Relaxed surfaces of TlCuZn12S14 (P1)

Miller indices refer to the conventional cell with roughly a = 8.6 Å, b = 8.6 Å, c = 8.6 Å, alpha = 72.5°, beta = 72.5°, gamma = 72.5°. A slab's termination, or an adsorbate's site, needn't be the most stable one. Unless it was free, the lattice is the bulk crystal's, which may come from another functional.

A (431) slab (6 Cu, 84 S, 6 Tl and 72 Zn atoms), relaxed in r2SCAN with the first 56 atoms held:
168
Lattice="13.2869 0 0 -2.2264 21.9182 0 0 0 24.2625" pbc="T T F"
S 8.77 8.535 11.032
Zn 4.42 3.117 11.076
Zn 0.026 9.392 11.149
Zn 11.088 12.566 11.121
S 8.848 18.002 11.124
Zn 0.02 0.004 11.198
Zn 6.552 -0.002 11.211
S -0.035 2.334 11.175
S 6.633 2.343 11.178
Zn 11.09 3.213 11.219
S 4.427 5.464 11.168
S 11.073 5.511 11.221
Zn 8.872 6.171 11.158
S 2.224 8.598 11.164
Zn 6.585 9.43 11.154
S -0.015 11.736 11.173
S 6.627 11.726 11.185
Cu 4.465 12.474 11.181
S 4.604 14.757 11.173
S 11.059 14.893 11.16
Tl 2.26 15.641 11.172
Zn 8.84 15.688 11.168
S 2.197 18.19 11.173
Zn 6.654 18.702 11.191
Zn -0.092 18.797 11.154
S -0.018 21.127 11.16
Zn 2.221 6.258 11.259
S 6.541 21.07 11.315
S 3.237 2.272 12.948
Zn 5.555 6.303 13.037
S 3.315 11.739 13.04
Zn 9.947 18.772 12.992
S 9.978 2.335 13.08
Zn 7.78 3.129 13.065
Zn 1.052 3.167 13.07
S 1.094 5.463 13.101
S 7.739 5.473 13.089
Cu 12.219 6.211 13.097
S 12.357 8.494 13.089
S 5.526 8.63 13.076
Zn 3.307 9.425 13.084
Tl 10.014 9.378 13.088
S 9.951 11.927 13.089
Zn 1.121 12.439 13.107
Zn 7.662 12.534 13.069
S 7.735 14.864 13.076
Zn -1.208 15.653 13.127
Zn 5.548 15.66 13.114
S -1.126 17.998 13.094
S 5.493 17.989 13.091
Zn 3.331 18.868 13.135
S 9.954 21.119 13.084
S 3.313 21.166 13.137
Zn 1.113 21.826 13.074
S 1.008 14.807 13.231
Zn 7.748 21.913 13.175
S 8.894 18.034 7.114
S 6.551 21.029 7.116
S 6.723 2.35 7.2
S 4.695 5.354 7.184
S 11.139 5.562 7.24
S 8.863 8.637 7.228
S 2.204 8.907 7.206
S -0.038 11.812 7.221
S 11.078 14.931 7.231
S 2.252 18.05 7.248
S 0.071 21.146 7.243
S 0.042 2.369 7.264
S 6.662 11.778 7.3
S 4.491 14.883 7.271
Tl 2.539 6.46 7.591
Zn 6.864 0.204 7.735
Zn 2.53 15.872 7.711
Zn 6.944 18.845 7.741
Zn 0.34 0.189 7.789
Cu 4.801 3.271 7.817
Zn 11.397 3.39 7.774
Zn 9.141 6.466 7.782
Zn 6.901 9.607 7.809
Zn 0.157 9.672 7.807
Zn 11.29 12.778 7.786
Zn 9.121 15.928 7.777
Zn 0.254 18.966 7.823
Zn 4.686 12.71 7.883
Zn 9.942 9.403 9.116
S 1.005 14.817 9.091
Cu 9.872 18.625 9.105
Zn 3.321 18.809 9.144
Zn 3.293 0.007 9.184
S 3.316 2.328 9.215
Zn 1.116 3.048 9.215
Zn 7.606 3.099 9.151
Zn 5.531 6.207 9.2
Zn 3.297 9.468 9.238
Zn 1.067 12.456 9.165
Zn 7.693 12.508 9.249
Zn 5.556 15.636 9.183
Zn -1.204 15.696 9.167
Tl 7.77 21.874 9.17
S 9.92 2.513 9.288
S 7.729 5.447 9.258
Zn 12.09 6.22 9.254
S 5.466 8.567 9.257
S 12.133 8.584 9.29
S 9.925 11.726 9.279
S 3.259 11.753 9.336
S 7.751 14.858 9.271
S -1.181 17.997 9.274
S 5.504 17.979 9.285
S 10.103 20.958 9.279
S 3.285 21.136 9.275
S 1.023 5.417 9.384
S 11.015 5.453 14.924
S 8.776 17.941 14.88
Zn 13.278 0.02 15.008
S 6.796 2.169 14.987
S -0.051 2.347 14.954
S 4.393 5.639 14.984
Zn 2.096 6.258 15.044
S 2.189 8.593 14.981
S -0.041 11.721 15.012
S 6.591 11.73 14.978
Zn 4.341 12.481 15.014
S 4.387 14.837 14.962
S 11.057 14.892 15.05
S 2.224 17.982 14.987
S -0.054 21.076 14.98
S 6.569 21.112 15.011
Tl 4.462 3.08 15.076
Zn 11.018 3.149 15.061
Zn 8.834 6.166 15.096
Zn -0.004 9.397 15.095
Zn 6.546 9.408 15.072
Zn 11.076 12.594 15.131
Zn 8.842 15.57 15.055
Zn 0.016 18.7 15.052
Zn 6.576 18.784 15.053
S 8.747 8.538 15.157
Zn 2.187 15.636 15.188
Cu 4.34 21.755 15.16
Zn 10.146 0.26 16.443
Zn 12.41 6.43 16.388
Cu -0.725 15.819 16.442
Zn 5.794 15.848 16.443
Zn 3.613 0.047 16.51
Zn 1.296 3.334 16.488
Zn 8.048 3.339 16.484
Zn 5.844 6.531 16.516
Zn 3.58 9.605 16.471
Zn 10.262 9.607 16.547
Zn 1.407 12.737 16.487
Zn 8.004 12.73 16.463
Zn 3.617 19.047 16.484
Tl 10.302 18.975 16.659
S 10.024 2.424 17.031
S 1.111 5.509 16.999
S 7.757 5.494 17.046
S 12.217 8.604 16.989
S 5.563 8.686 17.041
S 3.377 11.766 17.004
S 9.978 11.778 17.007
S 7.767 14.902 16.998
S 5.578 18.023 16.99
S 9.987 21.436 17.048
S 3.207 2.252 17.122
S 1.175 14.872 17.069
S -0.821 17.893 17.086
S 3.342 21.158 17.14

A (314) slab (6 Cu, 84 S, 6 Tl and 72 Zn atoms), relaxed in r2SCAN with the first 56 atoms held:
168
Lattice="13.2735 0 0 -2.2088 21.9255 0 0 0 24.2864" pbc="T T F"
S 8.766 8.549 11.034
Zn 4.449 3.144 11.118
Zn 0.096 9.399 11.15
Zn 6.558 9.392 11.135
Zn 6.564 0.015 11.228
Zn 0.055 0.051 11.246
S -0.055 2.346 11.181
S 6.65 2.359 11.194
Cu 11.073 3.194 11.217
S 4.432 5.48 11.191
S 11.062 5.482 11.206
Zn 8.878 6.188 11.19
S 2.259 8.618 11.162
S 0.003 11.743 11.194
S 6.651 11.723 11.206
Zn 4.437 12.47 11.16
Zn 11.081 12.563 11.165
S 4.6 14.829 11.199
S 11.077 14.9 11.185
Zn 8.844 15.646 11.158
Tl 2.216 15.721 11.18
S 8.857 18.003 11.163
S 2.241 18.225 11.227
Zn 6.625 18.711 11.231
Zn -0.022 18.815 11.187
S 0.021 21.143 11.186
Zn 2.236 6.317 11.257
S 6.565 21.083 11.335
S 3.235 2.285 12.951
Zn 9.983 18.806 13.035
S 10.002 2.354 13.079
Zn 1.027 3.128 13.052
Zn 7.838 3.135 13.067
S 1.12 5.459 13.124
S 7.746 5.48 13.111
Zn 12.179 6.206 13.077
Zn 5.55 6.299 13.082
S 5.546 8.636 13.103
S 12.343 8.565 13.116
Zn 3.313 9.382 13.075
Tl 9.958 9.457 13.098
S 3.326 11.739 13.08
S 9.984 11.962 13.144
Zn 1.094 12.448 13.148
Zn 7.72 12.551 13.104
S 7.764 14.879 13.104
Zn -1.175 15.676 13.145
S -1.09 18.021 13.111
S 5.479 18.007 13.099
Cu 3.334 18.855 13.134
S 3.323 21.143 13.123
S 9.965 21.141 13.108
Zn 1.138 21.85 13.107
Zn 9.979 0.053 13.174
Zn 5.589 15.713 13.163
S 1.034 14.819 13.252
S 2.245 8.911 7.127
S 6.521 21.039 7.086
S 6.714 2.356 7.235
S 4.674 5.457 7.246
S 8.881 8.655 7.238
S 11.078 14.929 7.191
S 8.9 18.035 7.195
S 0.046 2.385 7.288
S 11.145 5.555 7.286
S 0.031 11.816 7.258
S 6.691 11.777 7.301
S 4.499 14.904 7.268
S 2.275 18.052 7.258
S 0.095 21.163 7.261
Tl 2.464 6.548 7.643
Zn 6.833 0.174 7.746
Zn 2.529 15.857 7.728
Zn 6.928 18.854 7.748
Zn 0.352 0.213 7.795
Zn 4.744 3.265 7.798
Zn 9.157 6.501 7.807
Zn 6.901 9.602 7.841
Zn 0.234 9.672 7.82
Zn 4.712 12.719 7.839
Zn 11.327 12.804 7.778
Cu 9.179 15.906 7.821
Zn 0.292 18.972 7.814
Zn 11.378 3.391 7.852
Cu 3.204 9.411 9.145
Zn 9.955 9.432 9.13
S 1 14.836 9.112
Zn -1.268 15.635 9.122
Zn 9.909 18.62 9.127
Zn 7.692 3.12 9.202
Zn 1.105 12.471 9.204
Zn 7.724 12.563 9.228
Zn 5.625 15.622 9.16
Zn 3.317 18.779 9.187
Zn 1.093 21.897 9.213
Tl 7.718 21.914 9.155
S 3.298 2.328 9.254
Zn 1.054 3.06 9.269
S 7.744 5.453 9.273
Zn 5.578 6.321 9.281
Zn 12.088 6.271 9.278
S 5.424 8.614 9.253
S 12.16 8.613 9.298
S 3.292 11.715 9.293
S 9.946 11.748 9.291
S 7.788 14.877 9.26
S -1.112 17.982 9.301
S 5.51 17.981 9.306
S 10.103 21.036 9.314
S 3.302 21.134 9.304
S 9.933 2.497 9.356
S 1.035 5.425 9.412
S 8.757 17.937 14.871
Zn -0.001 0.036 15.023
S -0.037 2.349 14.979
S 6.802 2.296 15.035
Zn 11.003 3.14 15.043
S 11.025 5.478 14.977
S 2.225 8.629 15.016
S 6.646 11.743 14.999
S -0.095 11.755 15.014
S 4.42 14.849 14.995
S 11.042 14.841 15.03
S 2.225 17.953 14.953
Zn 0.084 18.735 15.031
Zn 6.524 18.743 15.031
S -0.038 21.088 15.003
S 6.632 21.099 15.03
Tl 4.412 3.231 15.096
S 4.457 5.731 15.089
Zn 8.774 6.217 15.149
Zn 2.176 6.299 15.097
Zn 6.55 9.388 15.147
Zn 4.421 12.488 15.062
Zn 8.843 15.541 15.084
Zn 4.401 21.872 15.057
S 8.789 8.584 15.183
Zn 0.048 9.458 15.157
Cu 10.956 12.516 15.19
Zn 2.235 15.644 15.179
Zn 3.604 18.965 16.417
Zn 3.588 0.116 16.509
Zn 10.165 0.28 16.478
Zn 1.302 3.346 16.52
Zn 12.43 6.482 16.464
Cu 5.912 6.603 16.509
Zn 3.663 9.62 16.518
Zn 1.384 12.673 16.451
Zn 8.089 12.698 16.506
Zn -0.766 15.713 16.473
Zn 5.833 15.844 16.482
Zn 8.118 3.433 16.577
Zn 10.274 9.695 16.596
Tl 10.258 18.947 16.595
S 1.132 5.517 17.02
S 12.231 8.645 17.026
S 3.379 11.805 17.007
S 7.8 14.907 17.03
S 5.58 18.033 17.009
S 3.37 21.146 17.006
S 10.081 2.423 17.063
S 7.793 5.551 17.09
S 5.603 8.709 17.095
S 1.199 14.853 17.085
S -0.822 17.944 17.087
S 10.01 21.372 17.068
S 3.211 2.261 17.166
S 10.018 11.817 17.162

A (-111) slab (3 Cu, 42 S, 3 Tl and 36 Zn atoms), relaxed in r2SCAN with the first 30 atoms held:
84
Lattice="10.1437 0 0 -5.0805 12.8556 0 0 0 26.9582" pbc="T T F"
Zn 0.029 9.127 11.201
S 4.243 5.137 11.479
S 6.521 2.003 11.589
Cu 2.133 6.013 11.568
S 3.499 11.634 11.795
Zn 4.341 2.827 11.85
S 5.781 8.57 12.209
Zn 1.357 12.584 12.153
Zn 3.572 9.346 12.408
S 7.96 5.442 12.483
S -0.003 2.458 12.771
Zn 5.812 6.299 12.768
Zn 7.901 3.183 13.081
S -2.728 11.931 13.099
S -0.711 8.837 13.42
Tl 5.054 12.845 13.407
S 1.441 5.731 13.731
Zn -2.881 9.644 13.665
Zn -0.697 6.552 13.905
S 3.611 2.562 14.054
Zn 1.48 3.503 14.301
S 0.769 12.313 14.359
Zn 3.721 0.29 14.598
S 2.894 9.149 14.646
Zn 0.735 10.055 14.802
S 5.06 5.99 14.949
Zn 2.9 6.854 15.103
S 7.227 2.812 15.252
Zn 5.102 3.698 15.48
S 4.235 12.563 15.757
S -0.613 10.549 6.876
S 1.513 7.392 7.268
S 3.493 4.18 7.509
S 5.827 1.157 7.874
Zn -0.298 8.563 7.876
Cu -2.357 10.971 7.97
S 2.866 10.849 8.203
Zn 1.748 5.414 8.264
S 5.106 7.902 8.409
Zn 0.76 11.762 8.352
Zn 3.986 2.208 8.511
S 7.447 4.488 8.722
Zn 2.908 8.608 8.69
S 9.452 1.445 9.032
Tl 5.165 5.472 8.974
Zn 7.305 2.222 9.301
Zn 4.22 12.09 9.51
S -3.731 11.168 9.575
S -1.471 7.989 9.789
Zn 6.473 8.862 9.972
S 0.709 4.86 10.188
Zn -1.474 5.678 10.241
S 2.858 1.701 10.441
Zn 0.654 2.542 10.462
S 0.012 11.408 10.654
Zn -2.126 12.256 10.827
S 2.164 8.222 10.969
Cu 7.166 0.586 15.885
S -3.585 9.429 15.869
Zn 4.403 10.239 16.049
S -1.427 6.301 16.128
Zn 6.584 7.122 16.344
S 0.698 3.129 16.474
Zn -1.506 4.073 16.638
S -2.208 12.823 16.742
S 0.011 9.684 17.007
Zn 0.746 0.867 17.113
Zn 2.324 4.416 17.369
S 2.123 6.625 17.385
Zn -2.115 10.529 17.431
Zn 4.527 1.123 17.683
S 4.339 3.393 17.761
Zn 1.637 10.864 17.921
S 6.521 0.252 18.174
Zn 3.929 7.637 18.223
S 3.688 9.949 18.342
Zn 6.094 4.646 18.548
S 5.974 6.873 18.64
Tl -0.802 7.424 18.826
Zn 8.267 1.533 18.862
S 8.109 3.769 18.925
Zn 5.484 11.217 19.212
S 0.111 0.61 19.317
S -2.734 10.247 19.569

A (1-11) slab (3 Cu, 42 S, 3 Tl and 36 Zn atoms), relaxed in r2SCAN with the first 30 atoms held:
84
Lattice="10.142 0 0 5.0596 12.857 0 0 0 27.0854" pbc="T T F"
S 7.224 12.016 11.328
Zn 13.048 8.013 11.479
S 5.071 8.865 11.622
Zn 10.855 4.846 11.783
Zn 8.725 1.707 11.946
S 2.893 5.711 11.926
S 10.885 2.552 12.232
Zn 11.622 11.348 12.281
S 13.751 12.298 12.513
Cu 9.381 8.299 12.673
S 11.535 9.111 12.815
Zn 7.297 5.219 12.92
S 9.433 6.042 13.144
Tl 5.025 2.032 13.254
S 7.4 2.92 13.485
Zn 7.895 11.651 13.542
Zn 5.849 8.545 13.796
S 10.132 12.399 13.801
Zn 3.599 5.468 14.149
S 7.957 9.414 14.075
Zn 1.407 2.28 14.449
S 5.786 6.278 14.371
Zn 14.468 12.063 14.715
S 3.506 3.233 14.843
S 1.446 0.005 14.994
Zn 12.232 8.842 14.989
S 4.277 9.736 15.108
Zn 10.127 5.72 15.328
S 12.298 6.588 15.606
Zn 7.98 2.585 15.758
S 5.135 1.419 7.205
Zn 3.237 0.44 7.647
S 8.046 11.046 7.658
Tl 9.562 7.732 7.926
S 5.924 7.927 7.927
Zn 6.02 10.168 8.042
S 3.722 4.873 8.178
Zn 3.863 7.126 8.346
S 1.47 1.711 8.489
Zn 1.712 3.98 8.604
Cu 9.645 0.829 8.912
S 14.493 11.473 8.863
S 12.271 8.264 9.221
Zn 12.503 10.479 9.211
Zn 5.806 1.131 9.306
S 10.164 5.173 9.515
S 7.95 1.965 9.77
Zn 8.169 4.194 9.782
Zn 8.672 10.793 9.894
S 10.846 11.74 10.11
Zn 6.578 7.767 10.175
Zn 4.332 4.611 10.396
S 8.683 8.59 10.515
Zn 2.119 1.404 10.734
S 6.512 5.444 10.719
S 4.312 2.289 10.827
Zn 5.078 11.146 11.118
S 10.143 3.442 15.909
Zn 10.926 12.244 15.999
S 7.979 0.296 16.22
Zn 8.621 9.183 16.302
S 10.835 9.983 16.468
Zn 6.467 6.006 16.624
S 8.653 6.876 16.751
Cu 4.291 2.899 16.965
S 6.485 3.706 17.117
S 4.259 0.575 17.209
Zn 7.057 12.553 17.293
Tl 5.11 9.414 17.651
Zn 2.911 6.246 17.895
S 7.426 10.35 17.87
Zn 10.941 3.099 18.195
S 5.102 6.968 18.182
S 2.917 3.989 18.286
Zn 11.902 9.409 18.401
Zn 8.776 0.043 18.507
Zn 9.821 6.305 18.626
S 0.742 0.866 18.749
Zn 5.605 0.963 18.83
Zn 7.749 3.277 18.981
S 13.618 10.669 19.138
S 11.634 7.415 19.337
S 9.564 4.335 19.652
S 7.344 1.274 20.013
